Relaxed point defects in Ge3N4 (I-43d)

Each is one defect in a periodic cell, named by the atoms that it adds and removes. Nearby atoms may have rearranged, and its site needn't be the most stable one. Unless it was free, the lattice is the bulk crystal's, which may come from another functional.

One interstitial H atom (Ge12HN16), relaxed in r2SCAN with the lattice free:
29
Lattice="-6.8812 -0.008 -0.008 -0.008 -6.8812 0.008 0.008 -0.008 6.8812" pbc="T T T"
Ge -1.715 -2.575 0.011
N -6.685 -6.684 0.192
N -0.183 -3.626 0.191
Ge -3.427 -5.149 0.874
N -1.88 -1.524 1.538
N -5.002 -1.862 1.586
Ge -0.869 -6.857 1.721
Ge -6.055 -3.52 1.727
N -1.9 -5.337 1.923
N -4.954 -4.985 1.924
H -5.61 -1.255 2.194
Ge -3.344 -1.722 2.638
N -6.605 -0.26 3.189
N -0.181 -3.256 3.269
Ge -5.129 -6.003 3.473
Ge -1.706 -4.309 3.46
N -3.231 -3.265 3.648
N -3.6 -0.187 3.646
Ge 0 -1.736 4.334
N -1.499 -5.366 4.972
N -5.331 -4.973 4.992
Ge -2.556 -6.877 5.179
Ge -4.282 -3.446 5.18
N -5.332 -1.918 5.345
N -1.519 -1.534 5.365
Ge -6.869 -5.167 6.021
N -3.6 -6.689 6.704
N -3.275 -3.589 6.748
Ge -5.135 -0.818 6.809
